Relaxed structures from a DFT study of chain-C6 adsorbed on Al-terminated Al3Ta(110)

They can include metastable forms and reference structures, such as a clean host or a free molecule. Learned potentials proposed many of the starting structures, and made any amorphous part.

A slab (Al66C6Ta18), relaxed in rev-vdW-DF2 with the first 48 atoms held:
90
Lattice="10.8783 0 0 -2.7196 12.8247 0 0 0 25" pbc="T T F"
Al 1.36 2.138 6
Al 4.079 2.138 6
Al 6.799 2.138 6
Al 9.518 2.138 6
Al -1.36 6.412 6
Al 1.36 6.412 6
Al 4.079 6.412 6
Al 6.799 6.412 6
Al -1.36 10.687 6
Al 1.36 10.687 6
Al 4.079 10.687 6
Al 6.799 10.687 6
Al 0 0 7.36
Ta 2.72 0 7.36
Al 5.439 0 7.36
Ta 8.159 0 7.36
Ta 0 4.275 7.36
Al 2.72 4.275 7.36
Ta 5.439 4.275 7.36
Al 8.159 4.275 7.36
Al 0 8.55 7.36
Ta 2.72 8.55 7.36
Al 5.439 8.55 7.36
Ta 8.159 8.55 7.36
Al 1.36 2.138 8.72
Al 4.079 2.138 8.72
Al 6.799 2.138 8.72
Al 9.518 2.138 8.72
Al -1.36 6.412 8.72
Al 1.36 6.412 8.72
Al 4.079 6.412 8.72
Al 6.799 6.412 8.72
Al -1.36 10.687 8.72
Al 1.36 10.687 8.72
Al 4.079 10.687 8.72
Al 6.799 10.687 8.72
Ta 0 0 10.079
Al 2.72 0 10.079
Ta 5.439 0 10.079
Al 8.159 0 10.079
Al 0 4.275 10.079
Ta 2.72 4.275 10.079
Al 5.439 4.275 10.079
Ta 8.159 4.275 10.079
Ta 0 8.55 10.079
Al 2.72 8.55 10.079
Ta 5.439 8.55 10.079
Al 8.159 8.55 10.079
Al 4.064 2.139 11.401
Al 6.814 2.138 11.4
Al -1.356 6.407 11.411
Al 1.358 6.416 11.42
Al 4.076 6.427 11.414
Al 6.803 6.417 11.405
Al -1.357 10.692 11.403
Al 6.797 10.692 11.403
Al 1.353 2.128 11.452
Al 9.524 2.127 11.452
Al 1.368 10.705 11.487
Al 4.071 10.706 11.488
Ta 2.719 0 12.797
Ta 8.158 0.001 12.796
Al 5.439 0.127 12.793
Ta 0 4.258 12.816
Ta 5.44 4.316 12.776
Ta 8.162 8.535 12.774
Ta 2.718 8.572 12.809
Al 2.705 4.309 12.974
Al 8.173 4.305 12.971
Al -0.015 8.511 12.982
Al 5.455 8.519 12.973
Al 8.159 12.789 12.982
Al 4.152 2.291 14.037
Al 6.721 2.288 14.037
Al -1.388 10.648 14.043
Al 6.828 10.649 14.046
Al -1.351 6.407 14.064
Al 1.365 6.42 14.076
Al 4.067 6.432 14.065
Al 6.8 6.419 14.053
Al 1.315 2.125 14.159
Al 9.565 2.123 14.16
Al 1.296 10.541 14.245
Al 4.146 10.542 14.246
C 3.855 0.363 15.031
C 7.023 0.363 15.03
C 2.744 1.079 14.976
C 8.133 1.081 14.976
C 2.022 12.125 15.316
C 3.417 12.125 15.317

A slab (Al66C6Ta18), relaxed in rev-vdW-DF2 with the first 48 atoms held:
90
Lattice="10.8783 0 0 -2.7196 12.8247 0 0 0 25" pbc="T T F"
Al 1.36 2.138 6
Al 4.079 2.138 6
Al 6.799 2.138 6
Al 9.518 2.138 6
Al -1.36 6.412 6
Al 1.36 6.412 6
Al 4.079 6.412 6
Al 6.799 6.412 6
Al -1.36 10.687 6
Al 1.36 10.687 6
Al 4.079 10.687 6
Al 6.799 10.687 6
Al 0 0 7.36
Ta 2.72 0 7.36
Al 5.439 0 7.36
Ta 8.159 0 7.36
Ta 0 4.275 7.36
Al 2.72 4.275 7.36
Ta 5.439 4.275 7.36
Al 8.159 4.275 7.36
Al 0 8.55 7.36
Ta 2.72 8.55 7.36
Al 5.439 8.55 7.36
Ta 8.159 8.55 7.36
Al 1.36 2.138 8.72
Al 4.079 2.138 8.72
Al 6.799 2.138 8.72
Al 9.518 2.138 8.72
Al -1.36 6.412 8.72
Al 1.36 6.412 8.72
Al 4.079 6.412 8.72
Al 6.799 6.412 8.72
Al -1.36 10.687 8.72
Al 1.36 10.687 8.72
Al 4.079 10.687 8.72
Al 6.799 10.687 8.72
Ta 0 0 10.079
Al 2.72 0 10.079
Ta 5.439 0 10.079
Al 8.159 0 10.079
Al 0 4.275 10.079
Ta 2.72 4.275 10.079
Al 5.439 4.275 10.079
Ta 8.159 4.275 10.079
Ta 0 8.55 10.079
Al 2.72 8.55 10.079
Ta 5.439 8.55 10.079
Al 8.159 8.55 10.079
Al 1.366 2.135 11.414
Al 6.795 2.148 11.408
Al 9.52 2.141 11.4
Al -1.357 6.402 11.408
Al 4.073 6.414 11.414
Al 6.797 6.409 11.4
Al -1.358 10.689 11.41
Al 1.36 10.687 11.413
Al 4.078 10.686 11.41
Al 6.799 10.687 11.404
Al 4.084 2.149 11.482
Al 1.354 6.401 11.481
Ta 5.44 4.244 12.839
Ta -0.001 4.306 12.84
Ta 2.72 8.557 12.804
Ta 8.148 8.555 12.773
Ta -0.001 12.818 12.804
Ta 5.45 12.819 12.774
Al 8.159 4.275 12.91
Al 2.719 4.275 12.962
Al -0.004 8.564 12.966
Al 5.434 8.552 12.992
Al -2.715 12.823 12.992
Al 2.723 12.811 12.966
Al 6.944 2.051 14.043
Al 9.572 2.13 14.032
Al 6.746 6.42 14.032
Al 9.373 6.499 14.044
Al 6.799 10.687 14.041
Al 1.329 2.138 14.062
Al 4.111 6.412 14.063
Al -1.365 10.694 14.055
Al 1.359 10.687 14.073
Al 4.084 10.681 14.055
Al 3.979 2.084 14.22
Al 1.46 6.467 14.219
C 5.457 3.087 14.943
C -0.018 5.464 14.943
C 6.466 3.511 15.742
C -1.028 5.045 15.743
C 7.57 3.976 16.202
C 8.743 4.582 16.2

A slab (Al66C6Ta18), relaxed in rev-vdW-DF2 with the first 48 atoms held:
90
Lattice="10.8783 0 0 -2.7196 12.8247 0 0 0 25" pbc="T T F"
Al 1.36 2.138 6
Al 4.079 2.138 6
Al 6.799 2.138 6
Al 9.518 2.138 6
Al -1.36 6.412 6
Al 1.36 6.412 6
Al 4.079 6.412 6
Al 6.799 6.412 6
Al -1.36 10.687 6
Al 1.36 10.687 6
Al 4.079 10.687 6
Al 6.799 10.687 6
Al 0 0 7.36
Ta 2.72 0 7.36
Al 5.439 0 7.36
Ta 8.159 0 7.36
Ta 0 4.275 7.36
Al 2.72 4.275 7.36
Ta 5.439 4.275 7.36
Al 8.159 4.275 7.36
Al 0 8.55 7.36
Ta 2.72 8.55 7.36
Al 5.439 8.55 7.36
Ta 8.159 8.55 7.36
Al 1.36 2.138 8.72
Al 4.079 2.138 8.72
Al 6.799 2.138 8.72
Al 9.518 2.138 8.72
Al -1.36 6.412 8.72
Al 1.36 6.412 8.72
Al 4.079 6.412 8.72
Al 6.799 6.412 8.72
Al -1.36 10.687 8.72
Al 1.36 10.687 8.72
Al 4.079 10.687 8.72
Al 6.799 10.687 8.72
Ta 0 0 10.079
Al 2.72 0 10.079
Ta 5.439 0 10.079
Al 8.159 0 10.079
Al 0 4.275 10.079
Ta 2.72 4.275 10.079
Al 5.439 4.275 10.079
Ta 8.159 4.275 10.079
Ta 0 8.55 10.079
Al 2.72 8.55 10.079
Ta 5.439 8.55 10.079
Al 8.159 8.55 10.079
Al 4.094 2.102 11.399
Al 6.808 2.136 11.392
Al 6.797 6.401 11.424
Al -1.375 10.694 11.404
Al 1.351 10.686 11.405
Al 4.068 10.683 11.405
Al 6.787 10.695 11.406
Al 1.327 2.116 11.463
Al 9.511 2.169 11.493
Al -1.36 6.42 11.456
Al 1.336 6.422 11.497
Al 4.084 6.435 11.473
Al 2.63 4.172 12.698
Ta 5.421 4.242 12.808
Ta -0.006 4.277 12.81
Ta 8.103 8.542 12.78
Ta 2.687 8.558 12.787
Ta 0.007 12.813 12.791
Ta 5.428 12.814 12.778
Al -0.045 8.608 12.92
Al 5.405 8.616 12.944
Al 0.002 0.011 13.013
Al 8.071 4.319 13.01
Al 2.722 12.781 12.959
Al 6.768 2.071 14.031
Al 4.126 2.051 14.1
Al 6.648 6.492 14.088
Al -1.393 10.688 14.056
Al 1.332 10.685 14.054
Al 4.055 10.684 14.06
Al 6.79 10.687 14.056
Al 1.458 1.978 14.239
Al 9.421 1.902 14.292
C 3.894 4.199 14.263
Al 4.044 6.607 14.303
Al 1.25 6.734 14.327
Al 9.401 6.691 14.315
C 9.449 4.774 14.469
C -0.696 3.625 14.893
C 2.935 4.983 14.887
C 0.757 3.671 15.013
C 1.499 4.898 14.987

A slab (Al66C6Ta18), relaxed in rev-vdW-DF2 with the first 48 atoms held:
90
Lattice="10.8783 0 0 -2.7196 12.8247 0 0 0 25" pbc="T T F"
Al 1.36 2.138 6
Al 4.079 2.138 6
Al 6.799 2.138 6
Al 9.518 2.138 6
Al -1.36 6.412 6
Al 1.36 6.412 6
Al 4.079 6.412 6
Al 6.799 6.412 6
Al -1.36 10.687 6
Al 1.36 10.687 6
Al 4.079 10.687 6
Al 6.799 10.687 6
Al 0 0 7.36
Ta 2.72 0 7.36
Al 5.439 0 7.36
Ta 8.159 0 7.36
Ta 0 4.275 7.36
Al 2.72 4.275 7.36
Ta 5.439 4.275 7.36
Al 8.159 4.275 7.36
Al 0 8.55 7.36
Ta 2.72 8.55 7.36
Al 5.439 8.55 7.36
Ta 8.159 8.55 7.36
Al 1.36 2.138 8.72
Al 4.079 2.138 8.72
Al 6.799 2.138 8.72
Al 9.518 2.138 8.72
Al -1.36 6.412 8.72
Al 1.36 6.412 8.72
Al 4.079 6.412 8.72
Al 6.799 6.412 8.72
Al -1.36 10.687 8.72
Al 1.36 10.687 8.72
Al 4.079 10.687 8.72
Al 6.799 10.687 8.72
Ta 0 0 10.079
Al 2.72 0 10.079
Ta 5.439 0 10.079
Al 8.159 0 10.079
Al 0 4.275 10.079
Ta 2.72 4.275 10.079
Al 5.439 4.275 10.079
Ta 8.159 4.275 10.079
Ta 0 8.55 10.079
Al 2.72 8.55 10.079
Ta 5.439 8.55 10.079
Al 8.159 8.55 10.079
Al 4.072 2.137 11.402
Al 9.515 2.151 11.387
Al -1.359 6.408 11.412
Al 1.37 6.409 11.416
Al 6.79 6.405 11.411
Al -1.356 10.687 11.41
Al 1.36 10.686 11.417
Al 4.074 10.683 11.415
Al 6.798 10.683 11.41
Al 1.352 2.147 11.478
Al 6.8 2.154 11.467
Al 4.081 6.395 11.464
Ta 8.146 0.005 12.801
Ta 5.425 4.282 12.796
Al 8.155 4.282 12.846
Ta 2.721 8.539 12.8
Ta 8.165 8.556 12.786
Ta -0.009 12.811 12.782
Ta -0.001 4.235 12.856
Al 2.714 4.252 12.961
Al 0.004 8.546 12.996
Al 5.437 8.543 12.98
Al 2.702 12.814 13.012
Al 8.164 12.78 12.951
Al 9.417 2.002 13.999
Al 4.064 2.118 14.037
Al 6.924 6.473 14.046
Al -1.329 6.412 14.065
Al 1.332 6.403 14.067
Al -1.361 10.667 14.061
Al 1.359 10.676 14.054
Al 4.077 10.688 14.069
Al 6.782 10.686 14.066
Al 1.438 2.053 14.22
Al 6.707 2.116 14.25
Al 3.993 6.411 14.182
C -0.027 3.146 14.883
C 5.458 5.394 14.989
C 6.303 4.493 15.442
C 9.746 3.297 15.691
C 7.169 3.511 15.758
C 8.522 3.463 16.001

A slab (Al66C6Ta18), relaxed in rev-vdW-DF2 with the first 48 atoms held:
90
Lattice="10.8783 0 0 -2.7196 12.8247 0 0 0 25" pbc="T T F"
Al 1.36 2.138 6
Al 4.079 2.138 6
Al 6.799 2.138 6
Al 9.518 2.138 6
Al -1.36 6.412 6
Al 1.36 6.412 6
Al 4.079 6.412 6
Al 6.799 6.412 6
Al -1.36 10.687 6
Al 1.36 10.687 6
Al 4.079 10.687 6
Al 6.799 10.687 6
Al 0 0 7.36
Ta 2.72 0 7.36
Al 5.439 0 7.36
Ta 8.159 0 7.36
Ta 0 4.275 7.36
Al 2.72 4.275 7.36
Ta 5.439 4.275 7.36
Al 8.159 4.275 7.36
Al 0 8.55 7.36
Ta 2.72 8.55 7.36
Al 5.439 8.55 7.36
Ta 8.159 8.55 7.36
Al 1.36 2.138 8.72
Al 4.079 2.138 8.72
Al 6.799 2.138 8.72
Al 9.518 2.138 8.72
Al -1.36 6.412 8.72
Al 1.36 6.412 8.72
Al 4.079 6.412 8.72
Al 6.799 6.412 8.72
Al -1.36 10.687 8.72
Al 1.36 10.687 8.72
Al 4.079 10.687 8.72
Al 6.799 10.687 8.72
Ta 0 0 10.079
Al 2.72 0 10.079
Ta 5.439 0 10.079
Al 8.159 0 10.079
Al 0 4.275 10.079
Ta 2.72 4.275 10.079
Al 5.439 4.275 10.079
Ta 8.159 4.275 10.079
Ta 0 8.55 10.079
Al 2.72 8.55 10.079
Ta 5.439 8.55 10.079
Al 8.159 8.55 10.079
Al 1.355 2.142 11.41
Al 4.083 2.139 11.406
Al 6.802 2.128 11.425
Al 9.511 2.135 11.401
Al -1.351 6.41 11.441
Al 4.074 6.417 11.406
Al 6.806 6.417 11.41
Al -1.358 10.686 11.411
Al 1.362 10.684 11.406
Al 4.077 10.694 11.418
Al 6.801 10.698 11.423
Al 1.355 6.413 11.457
Ta 0.002 4.305 12.834
Ta 5.447 4.271 12.771
Ta 2.734 8.553 12.778
Ta 8.161 8.565 12.769
Ta 0.003 12.803 12.763
Al 0.008 8.566 12.942
Ta 8.154 0.075 12.957
Al 2.743 4.286 12.977
Al 8.153 4.296 12.966
Al 5.45 8.559 13.003
Al -2.684 12.81 13.003
Al 2.688 12.811 12.963
Al 1.421 2.124 14.045
Al 4.037 2.114 14.047
Al 4.144 6.416 14.046
Al 6.635 2.2 14.08
Al 9.705 2.213 14.055
Al 6.776 6.424 14.059
Al 9.41 6.521 14.108
Al -1.356 10.684 14.061
Al 1.373 10.68 14.057
Al 4.079 10.661 14.075
Al 6.807 10.668 14.083
Al 1.509 6.494 14.154
C 8.147 1.036 14.835
C 0.042 5.587 15.028
C 8.681 1.709 15.886
C -0.336 4.694 15.938
C 9.355 2.636 16.467
C 10.007 3.766 16.644
